Relaxed structures: P42/nmc ZrO2(001) on Fd-3m CoAl2O4(100)

5 cells of ZrO2(001) on 2 of CoAl2O4(100), with [120] along [001]; the film is strained by +0.3% and +0.3% in the plane and +0.0% along its normal. The learned potential PET-MAD placed the film on the substrate, for up to three pairs of terminations. DFT then relaxed up to 6 Å on each side of the interface, with the rest of the substrate held and the rest of the film rigid, and the same atoms of each slab alone.

The interface (36 Al, 18 Co, 142 O and 35 Zr atoms), relaxed in r2SCAN+rVV10:
231
Lattice="5.7049 5.7049 0 -5.7049 5.7049 0 0 0 50.4" pbc="T T F"
O -4.49 5.287 6.803
O 1.215 5.287 6.803
O -1.497 3.502 7.293
O -1.497 9.207 7.293
Al -0.114 4.462 7.381
Al -0.114 10.167 7.381
Co -3.336 5.655 8.192
Co 2.369 5.655 8.192
Al -1.513 2.875 9.015
Al -1.513 8.58 9.015
O -0.05 1.711 9.102
O -0.05 7.416 9.102
O 0.076 4.184 9.156
O -2.946 7.283 9.223
O 2.759 7.283 9.223
O 0.076 9.889 9.156
Al 1.321 2.836 9.442
O -2.967 4.114 9.38
O 2.737 4.114 9.38
Al 1.321 8.541 9.442
Co -0.013 0.146 10.223
Co -0.013 5.851 10.223
O -1.621 2.843 11.084
O -1.621 8.548 11.084
O 1.577 2.819 11.229
Al -2.849 4.276 11.244
Al 2.855 4.276 11.244
Al -2.837 7.123 11.244
Al 2.868 7.123 11.244
O 1.577 8.524 11.229
O -1.588 5.707 11.343
O 4.117 5.707 11.343
O -4.123 5.716 11.352
O 1.582 5.716 11.352
Co -0.079 2.852 12.26
Co -0.079 8.557 12.26
O -2.852 4.442 13.142
O 2.852 4.442 13.142
O -2.852 6.968 13.142
O 2.852 6.968 13.142
Al -4.279 5.705 13.257
Al -1.426 5.705 13.257
Al 1.426 5.705 13.257
Al 4.279 5.705 13.257
O 0 1.263 13.373
O 0 4.442 13.373
O 0 6.968 13.373
O 0 10.147 13.373
Co -2.852 2.852 14.266
Co 2.852 2.852 14.266
O -4.442 5.705 15.159
O -1.263 5.705 15.159
O 1.263 5.705 15.159
O 4.442 5.705 15.159
Al 0 1.426 15.274
Al 0 4.279 15.274
Al 0 7.131 15.274
Al 0 9.984 15.274
O -1.263 2.852 15.39
O 1.263 2.852 15.39
O -1.263 8.557 15.39
O 1.263 8.557 15.39
Co -2.852 5.705 16.282
Co 2.852 5.705 16.282
O 0 1.59 17.175
O 0 4.115 17.175
O 0 7.295 17.175
O 0 9.82 17.175
Al -1.426 2.852 17.291
Al 1.426 2.852 17.291
Al -1.426 8.557 17.291
Al 1.426 8.557 17.291
O -2.852 4.115 17.407
O 2.852 4.115 17.407
O -2.852 7.295 17.407
O 2.852 7.295 17.407
Co 0 0 18.299
Co 0 5.705 18.299
O -1.59 2.852 19.192
O 1.59 2.852 19.192
O -1.59 8.557 19.192
O 1.59 8.557 19.192
Al -2.852 4.279 19.308
Al 2.852 4.279 19.308
Al -2.852 7.131 19.308
Al 2.852 7.131 19.308
O -4.115 5.705 19.424
O -1.59 5.705 19.424
O 1.59 5.705 19.424
O 4.115 5.705 19.424
Co -0.001 2.797 20.311
Co 0 8.513 20.315
O -2.831 4.387 21.232
O 2.835 4.48 21.189
O -2.858 6.925 21.204
O 2.862 7.018 21.238
Al -4.258 5.638 21.334
Al -1.418 5.703 21.34
Al 4.276 5.721 21.328
Al 1.407 5.79 21.315
O 0.031 4.431 21.386
O -0.047 6.958 21.432
O -0.026 10.125 21.409
O 0.058 1.235 21.491
Co -2.819 8.551 22.17
Co 2.788 8.558 22.514
Al 0.1 4.234 23.179
O -4.38 5.564 23.227
O 4.389 5.638 23.201
O 1.255 5.75 23.216
O -1.243 5.636 23.253
Al -0.041 9.892 23.263
Al 0.152 1.277 23.408
O -1.059 2.795 23.497
O 1.439 2.962 23.543
O 1.1 8.508 23.529
O -1.408 8.602 23.56
Al -0.08 7.088 23.666
Co 2.822 6.169 24.292
Co -2.753 5.544 24.571
Al 2.868 3.278 24.833
O -0.095 1.014 25.17
Al -1.015 2.543 25.347
O 2.08 4.818 25.516
O -1.597 4.241 25.632
O -0.126 6.694 25.596
O -2.841 7.388 25.58
O 3.17 7.413 25.901
O -1.408 9.617 25.943
O -4.018 4.979 26.076
O 0.448 2.994 26.325
Zr 0.147 4.914 26.787
Zr -4.446 6.825 26.944
Zr -1.059 7.948 27.046
Zr -3.178 3.542 27.137
Zr 3.533 5.51 27.091
O 5.295 6.044 27.935
O 0.741 8.533 27.878
O 1.814 5.046 28.086
O -2.656 7.263 28.104
O -1.405 3.981 28.153
O -0.377 6.281 28.432
O 3.045 7.33 28.547
O -1.609 9.595 28.563
O 0.821 2.453 28.731
O -3.761 4.989 28.651
Zr -0.973 2.254 29.613
Zr 2.403 3.282 29.644
Zr -2.058 5.647 29.609
Zr 1.353 6.763 29.6
Zr 0.15 10.219 29.581
O -0.439 0.499 30.616
O 1.881 5.053 30.644
O 0.721 8.478 30.567
O -1.56 3.917 30.695
O -2.669 7.331 30.693
O -0.392 6.201 31.118
O 0.735 2.796 31.207
O -3.866 5.059 31.188
O 2.977 7.339 31.164
O -1.529 9.628 31.179
Zr -3.258 3.355 32.205
Zr 0.165 4.496 32.205
Zr 3.587 5.637 32.205
Zr -4.399 6.778 32.205
Zr -0.976 7.919 32.205
O -0.407 0.505 33.241
O -1.548 3.928 33.241
O 1.875 5.069 33.241
O -2.689 7.351 33.241
O 0.734 8.492 33.241
O 0.733 2.786 33.772
O -3.831 5.068 33.772
O -0.408 6.209 33.772
O 3.015 7.35 33.772
O -1.549 9.632 33.772
Zr -0.976 2.213 34.807
Zr 2.447 3.354 34.807
Zr -2.117 5.636 34.807
Zr 1.306 6.777 34.807
Zr 0.165 10.2 34.807
O -0.406 0.503 35.842
O -1.547 3.926 35.842
O 1.876 5.067 35.842
O -2.688 7.349 35.842
O 0.735 8.49 35.842
O 0.737 2.785 36.372
O -3.827 5.067 36.372
O -0.404 6.208 36.372
O 3.018 7.349 36.372
O -1.545 9.631 36.372
Zr -3.258 3.355 37.407
Zr 0.165 4.496 37.407
Zr 3.587 5.637 37.407
Zr -4.399 6.778 37.407
Zr -0.976 7.919 37.407
O -0.408 0.51 38.41
O -1.549 3.933 38.41
O 1.874 5.074 38.41
O -2.69 7.355 38.41
O 0.733 8.496 38.41
O 0.735 2.787 39.024
O -3.829 5.069 39.024
O -0.406 6.21 39.024
O 3.017 7.351 39.024
O -1.547 9.633 39.024
Zr -0.969 2.204 40.024
Zr 2.454 3.345 40.024
Zr -2.11 5.627 40.024
Zr 1.313 6.768 40.024
Zr 0.172 10.191 40.024
O -0.418 0.489 40.989
O -1.559 3.912 40.989
O 1.864 5.053 40.989
O -2.7 7.335 40.989
O 0.723 8.476 40.989
O 0.717 2.768 41.731
O -3.847 5.05 41.731
O -0.424 6.191 41.731
O 2.999 7.332 41.731
O -1.565 9.614 41.731
Zr -3.276 3.338 42.66
Zr 0.147 4.479 42.66
Zr 3.57 5.62 42.66
Zr -4.417 6.761 42.66
Zr -0.994 7.902 42.66
O -0.422 0.486 43.601
O -1.564 3.909 43.601
O 1.859 5.05 43.601
O -2.704 7.332 43.601
O 0.719 8.473 43.601

The strained slab of P42/nmc ZrO2(001) alone (70 O and 35 Zr atoms), relaxed in r2SCAN+rVV10:
105
Lattice="5.7049 5.7049 0 -5.7049 5.7049 0 0 0 30.72" pbc="T T F"
O 0.742 2.791 6.573
O -3.822 5.073 6.573
O -0.399 6.214 6.573
O 3.024 7.355 6.573
O -1.54 9.637 6.573
Zr -3.251 3.361 7.507
Zr 0.171 4.502 7.507
Zr 3.594 5.643 7.507
Zr -4.393 6.784 7.507
Zr -0.97 7.925 7.507
O -0.399 0.51 8.437
O -1.54 3.933 8.437
O 1.883 5.074 8.437
O -2.681 7.356 8.437
O 0.742 8.496 8.437
O 0.742 2.791 9.176
O -3.822 5.073 9.176
O -0.399 6.214 9.176
O 3.024 7.355 9.176
O -1.54 9.637 9.176
Zr -0.969 2.218 10.145
Zr 2.454 3.359 10.145
Zr -2.11 5.641 10.145
Zr 1.313 6.782 10.145
Zr 0.172 10.205 10.145
O -0.399 0.506 11.144
O -1.54 3.929 11.144
O 1.883 5.07 11.144
O -2.681 7.352 11.144
O 0.742 8.493 11.144
O 0.743 2.788 11.75
O -3.821 5.07 11.75
O -0.398 6.211 11.75
O 3.024 7.352 11.75
O -1.539 9.634 11.75
Zr -3.251 3.358 12.759
Zr 0.172 4.499 12.759
Zr 3.595 5.64 12.759
Zr -4.392 6.781 12.759
Zr -0.969 7.922 12.759
O -0.399 0.508 13.795
O -1.54 3.931 13.795
O 1.883 5.072 13.795
O -2.681 7.354 13.795
O 0.742 8.495 13.795
O 0.741 2.789 14.326
O -3.823 5.071 14.326
O -0.4 6.212 14.326
O 3.023 7.353 14.326
O -1.541 9.635 14.326
Zr -0.968 2.216 15.361
Zr 2.455 3.357 15.361
Zr -2.109 5.639 15.361
Zr 1.314 6.78 15.361
Zr 0.173 10.203 15.361
O -0.398 0.506 16.396
O -1.539 3.929 16.396
O 1.884 5.07 16.396
O -2.68 7.352 16.396
O 0.743 8.493 16.396
O 0.744 2.788 16.926
O -3.82 5.07 16.926
O -0.397 6.211 16.926
O 3.026 7.352 16.926
O -1.538 9.634 16.926
Zr -3.251 3.358 17.962
Zr 0.172 4.499 17.962
Zr 3.595 5.64 17.962
Zr -4.392 6.781 17.962
Zr -0.969 7.922 17.962
O -0.401 0.513 18.964
O -1.542 3.936 18.964
O 1.881 5.077 18.964
O -2.683 7.358 18.964
O 0.74 8.499 18.964
O 0.743 2.79 19.578
O -3.821 5.072 19.578
O -0.398 6.213 19.578
O 3.025 7.354 19.578
O -1.539 9.636 19.578
Zr -0.962 2.207 20.578
Zr 2.461 3.348 20.578
Zr -2.103 5.63 20.578
Zr 1.32 6.771 20.578
Zr 0.179 10.194 20.578
O -0.41 0.492 21.543
O -1.552 3.915 21.543
O 1.871 5.056 21.543
O -2.692 7.338 21.543
O 0.73 8.479 21.543
O 0.725 2.771 22.285
O -3.839 5.053 22.285
O -0.416 6.194 22.285
O 3.007 7.335 22.285
O -1.557 9.617 22.285
Zr -3.268 3.341 23.214
Zr 0.155 4.482 23.214
Zr 3.578 5.623 23.214
Zr -4.409 6.764 23.214
Zr -0.986 7.905 23.214
O -0.415 0.489 24.155
O -1.556 3.912 24.155
O 1.867 5.053 24.155
O -2.697 7.335 24.155
O 0.726 8.476 24.155

The interface (36 Al, 18 Co, 142 O and 35 Zr atoms), relaxed in r2SCAN+rVV10:
231
Lattice="5.7049 5.7049 0 -5.7049 5.7049 0 0 0 50.4" pbc="T T F"
O -4.45 5.503 6.827
O 1.255 5.503 6.827
O -1.611 4.053 7.346
O -1.611 9.758 7.346
Al -0.076 4.783 7.493
Al -0.076 10.488 7.493
Co -2.994 5.496 7.986
Co 2.711 5.496 7.986
O -0.1 1.723 9.002
Al -1.519 2.963 9.041
O -0.1 7.428 9.002
Al -1.519 8.668 9.041
O 0.092 4.169 9.169
O -2.916 7.298 9.155
O 2.789 7.298 9.155
O 0.092 9.873 9.169
Al 1.335 2.791 9.391
O -3.001 4.104 9.405
O 2.704 4.104 9.405
Al 1.335 8.496 9.391
Co -0.002 0.186 10.211
Co -0.002 5.891 10.211
O -1.611 2.85 11.061
O -1.611 8.555 11.061
O 1.567 2.779 11.2
Al -2.87 4.267 11.238
Al 2.834 4.267 11.238
Al -2.826 7.115 11.2
Al 2.879 7.115 11.2
O 1.567 8.484 11.2
O -4.128 5.715 11.333
O -1.587 5.705 11.32
O 1.576 5.715 11.333
O 4.118 5.705 11.32
Co -0.073 2.852 12.243
Co -0.073 8.557 12.243
O -2.852 4.442 13.12
O 2.852 4.442 13.12
O -2.852 6.968 13.12
O 2.852 6.968 13.12
Al -4.279 5.705 13.236
Al -1.426 5.705 13.236
Al 1.426 5.705 13.236
Al 4.279 5.705 13.236
O 0 1.263 13.351
O 0 4.442 13.351
O 0 6.968 13.351
O 0 10.147 13.351
Co -2.852 2.852 14.244
Co 2.852 2.852 14.244
O -4.442 5.705 15.137
O -1.263 5.705 15.137
O 1.263 5.705 15.137
O 4.442 5.705 15.137
Al 0 1.426 15.253
Al 0 4.279 15.253
Al 0 7.131 15.253
Al 0 9.984 15.253
O -1.263 2.852 15.368
O 1.263 2.852 15.368
O -1.263 8.557 15.368
O 1.263 8.557 15.368
Co -2.852 5.705 16.261
Co 2.852 5.705 16.261
O 0 1.59 17.154
O 0 4.115 17.154
O 0 7.295 17.154
O 0 9.82 17.154
Al -1.426 2.852 17.27
Al 1.426 2.852 17.27
Al -1.426 8.557 17.27
Al 1.426 8.557 17.27
O -2.852 4.115 17.385
O 2.852 4.115 17.385
O -2.852 7.295 17.385
O 2.852 7.295 17.385
Co 0 0 18.278
Co 0 5.705 18.278
O -1.59 2.852 19.171
O 1.59 2.852 19.171
O -1.59 8.557 19.171
O 1.59 8.557 19.171
Al -2.852 4.279 19.287
Al 2.852 4.279 19.287
Al -2.852 7.131 19.287
Al 2.852 7.131 19.287
O -4.115 5.705 19.402
O -1.59 5.705 19.402
O 1.59 5.705 19.402
O 4.115 5.705 19.402
Co 0.002 2.806 20.291
Co -0.001 8.49 20.283
O -2.873 4.404 21.204
O 2.87 4.448 21.178
O -2.844 6.96 21.202
O 2.837 7 21.207
Al -4.275 5.719 21.305
Al -1.452 5.666 21.311
Al 1.435 5.695 21.3
Al 4.288 5.761 21.282
O -0.013 10.129 21.344
O 0.028 1.24 21.402
O -0.001 4.432 21.364
O -0.041 6.943 21.48
Co 2.777 2.859 22.316
Co -2.817 2.849 22.451
Al -0.036 9.954 23.126
Al -0.005 4.136 23.2
O -4.447 5.625 23.221
O -1.305 5.574 23.212
O 1.323 5.613 23.178
O 4.463 5.74 23.169
O 1.224 2.822 23.431
Al -0.075 6.943 23.386
Al 0.066 1.409 23.529
O -1.208 2.791 23.517
O 1.097 8.489 23.483
O -1.356 8.719 23.568
Co 2.888 6.104 24.257
Co -2.913 5.575 24.524
O 0.161 6.73 25.171
Al -2.138 9.003 25.204
Al 1.063 8.26 25.324
O 0.31 1.038 25.619
O -4.046 4.233 25.615
O 3.944 5.085 25.569
O -2.682 7.333 25.553
O 1.908 3.91 25.938
O 2.583 7.439 25.903
O -1.576 4.907 25.995
O -0.539 8.764 26.205
Zr 0.054 10.712 26.769
Zr -1.132 6.678 26.949
Zr 1.275 2.285 26.96
Zr -2.369 3.47 27.079
Zr 2.428 5.559 27.13
O -0.52 2.921 27.795
O 0.618 6.048 27.891
O 4.115 5.011 28.141
O -2.873 7.286 28.079
O 1.59 9.654 28.121
O 0.571 0.604 28.417
O 2.895 7.319 28.533
O 1.812 3.913 28.561
O -1.749 5.041 28.574
O -0.621 8.128 28.682
Zr 0.032 4.462 29.534
Zr -3.462 5.61 29.576
Zr 4.549 6.681 29.632
Zr 1.147 7.916 29.581
Zr -2.214 8.935 29.606
O -0.536 2.732 30.528
O 0.634 6.156 30.578
O 4.005 4.992 30.663
O -2.848 7.279 30.669
O 1.747 9.584 30.662
O -1.656 5.007 31.15
O -5.139 6.152 31.092
O 2.922 7.286 31.145
O 1.706 3.868 31.162
O -0.536 8.443 31.174
Zr 1.161 2.161 32.18
Zr -2.262 3.302 32.18
Zr 2.302 5.584 32.18
Zr -1.121 6.725 32.18
Zr 0.02 10.148 32.18
O -0.55 2.734 33.216
O 4.014 5.016 33.216
O 0.591 6.157 33.216
O -2.832 7.298 33.216
O 1.732 9.58 33.216
O 1.733 3.875 33.748
O -1.69 5.016 33.748
O -5.113 6.157 33.748
O 2.874 7.297 33.748
O -0.549 8.438 33.748
Zr 0.019 4.442 34.783
Zr -3.404 5.583 34.783
Zr 4.583 6.724 34.783
Zr 1.16 7.865 34.783
Zr -2.263 9.006 34.783
O -0.551 2.732 35.818
O 4.013 5.014 35.818
O 0.59 6.155 35.818
O -2.833 7.296 35.818
O 1.731 9.578 35.818
O 1.73 3.873 36.348
O -1.693 5.014 36.348
O -5.116 6.155 36.348
O 2.871 7.296 36.348
O -0.552 8.437 36.348
Zr 1.161 2.161 37.383
Zr -2.262 3.302 37.383
Zr 2.302 5.584 37.383
Zr -1.121 6.725 37.383
Zr 0.02 10.148 37.383
O -0.548 2.739 38.386
O 4.015 5.021 38.386
O 0.593 6.162 38.386
O -2.83 7.303 38.386
O 1.734 9.585 38.386
O 1.731 3.876 39
O -1.692 5.016 39
O -5.114 6.157 39
O 2.872 7.298 39
O -0.551 8.44 39
Zr 0.013 4.433 40
Zr -3.41 5.574 40
Zr 4.577 6.715 40
Zr 1.154 7.856 40
Zr -2.269 8.997 40
O -0.538 2.718 40.965
O 4.025 5 40.965
O 0.602 6.141 40.965
O -2.82 7.282 40.965
O 1.744 9.564 40.965
O 1.749 3.856 41.707
O -1.674 4.997 41.707
O -5.097 6.138 41.707
O 2.89 7.279 41.707
O -0.533 8.42 41.707
Zr 1.178 2.144 42.636
Zr -2.245 3.285 42.636
Zr 2.319 5.568 42.636
Zr -1.104 6.708 42.636
Zr 0.037 10.131 42.636
O -0.534 2.715 43.577
O 4.03 4.997 43.577
O 0.607 6.138 43.577
O -2.816 7.279 43.577
O 1.748 9.561 43.577
